Relaxed surfaces of Sn3In3Li2 (P-3m1)

Miller indices refer to the conventional cell with roughly a = 4.7 Å, c = 23.0 Å. A slab's termination, or an adsorbate's site, needn't be the most stable one. Unless it was free, the lattice is the bulk crystal's, which may come from another functional.

A (0001) slab (6 In, 4 Li and 6 Sn atoms), relaxed in r2SCAN with the first 9 atoms held:
16
Lattice="4.7152 0 0 -2.3576 4.0835 0 0 0 35.5145" pbc="T T F"
In 0 2.722 11.807
Li 0 0 13.736
Sn 0 2.722 14.735
In 2.358 1.361 15.781
Li 0 2.722 17.676
Sn 2.358 1.361 18.693
In 0 0 19.621
In 0 0 22.459
Sn 0 2.722 23.387
In 2.358 1.361 7.798
Sn 0 0 8.012
Sn 0 0 10.857
Li 2.358 1.361 24.472
In 0 2.722 26.346
Sn 2.358 1.361 27.414
Li 0 0 28.185

A (0001) slab (6 In, 4 Li and 6 Sn atoms), relaxed in r2SCAN:
16
Lattice="4.7152 0 0 -2.3576 4.0835 0 0 0 34.6039" pbc="T T F"
In 0 0 7.359
Sn 0 2.722 8.038
Li 2.358 1.361 9.252
In 0 2.722 11.068
Sn 2.358 1.361 12.079
Li 0 0 13.117
In 2.358 1.361 15.043
Sn 0 0 15.911
Sn 0 0 18.692
In 0 2.722 19.561
Li 0 0 21.487
Sn 0 2.722 22.525
In 2.358 1.361 23.536
Li 0 2.722 25.352
Sn 2.358 1.361 26.566
In 0 0 27.245

A (10-10) slab (18 In, 12 Li and 18 Sn atoms), relaxed in r2SCAN:
48
Lattice="4.7152 0 0 0 23.1026 0 0 0 26.5906" pbc="T T F"
Li 0 3.735 7.414
Sn 2.358 5.272 8.035
In 2.358 2.302 8.293
Sn 2.358 13.634 8.305
In 0 11.96 8.649
Sn 0 0.685 8.725
Li 2.358 8.039 8.718
In 2.358 16.423 9.019
In 0 6.149 9.572
Sn 0 9.278 9.747
Sn 0 17.885 9.756
Li 0 14.77 9.966
In 0 20.867 10.053
Li 2.358 4.368 10.935
Sn 2.358 1.348 11.147
In 2.358 10.117 11.263
In 2.358 12.981 11.285
Li 2.358 18.744 11.419
Sn 2.358 21.637 11.433
Sn 0 5.372 12.428
In 0 2.469 12.472
Li 0 8.326 12.528
Sn 0 13.957 12.642
In 0 16.877 12.633
Sn 2.358 9.146 13.949
In 2.358 6.226 13.957
Li 2.358 14.776 14.062
In 2.358 20.634 14.119
Sn 2.358 17.73 14.162
Sn 0 1.466 15.158
Li 0 4.359 15.172
In 0 10.122 15.305
In 0 12.986 15.328
Sn 0 21.755 15.444
Li 0 18.735 15.656
In 2.358 2.236 16.538
Li 2.358 8.333 16.625
Sn 2.358 5.218 16.835
Sn 2.358 13.825 16.843
In 2.358 16.954 17.018
In 0 6.679 17.572
In 2.358 11.143 17.941
Li 0 15.064 17.872
Sn 2.358 22.418 17.865
Sn 0 9.469 18.285
In 0 20.8 18.297
Sn 0 17.83 18.556
Li 2.358 19.368 19.177

A (01-13) slab (18 In, 12 Li and 18 Sn atoms), relaxed in r2SCAN with the first 18 atoms held:
48
Lattice="4.7152 0 0 -2.3576 26.1497 0 0 0 24.7366" pbc="T T F"
In 0 0.773 10.351
In 0 17.402 10.778
Sn 0 23.01 10.886
Li 2.358 7.871 11.21
In 2.358 13.372 11.374
Sn 2.358 18.964 11.49
Li 0 3.752 11.853
Sn 0 9.407 11.936
Sn 0 14.83 12.142
Li 0 20.485 12.225
Sn 2.358 5.272 12.588
In 2.358 10.864 12.704
Li 2.358 16.366 12.868
Sn 0 1.227 13.192
In 0 6.835 13.3
In 0 23.464 13.726
In 2.358 2.686 13.959
In 2.358 19.315 14.385
In 2.358 15.626 6.619
Li 0 5.829 7.608
Sn 0 17.292 7.802
Sn 2.358 7.368 8.135
Sn 2.358 19.134 8.261
Li 2.358 1.921 8.369
Sn 2.358 13.16 8.388
In 0 11.48 8.499
Sn 0 3.315 8.912
In 0 8.661 9.136
Li 0 14.529 9.144
In 2.358 4.876 9.701
Sn 0 25.499 9.737
Li 2.358 16.074 9.793
In 2.358 21.564 10.129
Sn 2.358 24.906 14.529
Li 0 9.752 14.759
In 0 15.552 14.96
Sn 0 20.893 15.106
Li 2.358 5.42 15.441
Sn 2.358 11.271 15.649
In 0 12.826 15.723
Li 2.358 22.286 15.704
Sn 2.358 16.848 15.881
Sn 0 7.031 16.321
Li 0 18.362 16.414
In 2.358 8.576 16.531
In 0 0.881 16.565
Sn 2.358 2.71 16.936
In 0 4.382 17.58

A (01-11) slab (18 In, 12 Li and 18 Sn atoms), relaxed in r2SCAN with the first 18 atoms held:
48
Lattice="4.7152 0 0 -2.3576 23.4608 0 0 0 26.8977" pbc="T T F"
In 2.358 13.483 11.191
In 2.358 10.688 11.685
In 0 17.501 11.863
Sn 0 14.634 12.37
In 2.358 21.651 12.512
Li 2.358 4.893 12.71
Sn 2.358 18.769 13.022
Sn 2.358 2.078 13.207
Li 0 9.01 13.364
Li 2.358 15.873 13.533
Sn 0 22.804 13.691
Sn 0 6.114 13.876
Li 0 19.989 14.188
In 0 3.231 14.386
Sn 2.358 10.248 14.528
In 2.358 7.381 15.034
In 0 14.194 15.212
In 0 11.399 15.706
Sn 2.358 13.505 8.131
In 2.358 16.355 8.306
Li 0 4.162 8.65
In 0 11.939 8.808
Sn 0 17.867 8.837
In 0 20.746 8.825
Sn 0 1.372 9.159
Sn 2.358 5.393 9.628
Li 2.358 8.174 9.551
Li 0 14.932 9.604
Sn 2.358 22.086 9.618
Li 2.358 19.123 10.217
In 2.358 2.564 10.348
Sn 0 9.546 10.416
In 0 6.466 10.949
In 2.358 18.417 15.948
Sn 2.358 15.336 16.482
In 0 22.319 16.549
Li 0 5.759 16.681
Sn 0 2.796 17.28
Li 2.358 9.95 17.294
Li 0 16.708 17.346
Sn 0 19.489 17.27
Sn 0 0.05 17.739
In 2.358 4.137 18.073
Sn 2.358 7.015 18.061
In 2.358 12.944 18.09
Li 2.358 20.72 18.248
In 0 8.527 18.591
Sn 0 11.377 18.766

A (01-12) slab (18 In, 12 Li and 18 Sn atoms), relaxed in r2SCAN with the first 16 atoms held:
48
Lattice="4.7152 0 0 0 24.5037 0 0 0 24.9307" pbc="T T F"
Li 2.358 5.365 11.05
Li 0 9.533 11.02
Sn 2.358 2.67 12.002
Sn 0 6.761 12
Sn 2.358 10.946 11.964
In 0 14.951 11.992
In 2.358 19.025 11.996
In 0 23.225 11.955
Sn 2.358 0.052 12.928
In 2.358 8.201 12.935
In 0 12.275 12.938
Sn 0 20.465 12.93
In 0 4.001 12.976
Sn 2.358 16.28 12.966
Li 0 17.692 13.911
Li 2.358 21.861 13.881
Li 2.358 8.176 7.005
Li 0 4.145 7.376
Sn 0 9.481 7.874
Sn 2.358 5.529 7.972
In 2.358 21.872 8.423
In 0 17.61 8.487
Sn 0 1.455 8.675
In 2.358 13.317 8.754
Sn 2.358 19.09 8.932
Sn 0 14.859 9.029
Sn 0 23.228 9.025
In 2.358 2.916 9.106
In 0 6.848 9.108
In 2.358 10.516 9.105
Li 2.358 16.239 10.147
Li 0 20.431 10.143
Li 0 6.795 14.788
Li 2.358 10.987 14.784
In 2.358 16.71 15.825
In 0 20.378 15.823
In 2.358 24.309 15.825
Sn 0 3.997 15.906
Sn 0 12.367 15.902
Sn 2.358 8.136 15.999
In 2.358 13.908 16.177
Sn 0 1.267 16.255
In 0 9.616 16.444
In 2.358 5.354 16.507
Sn 2.358 21.697 16.958
Sn 0 17.745 17.056
Li 0 23.081 17.555
Li 2.358 19.05 17.926
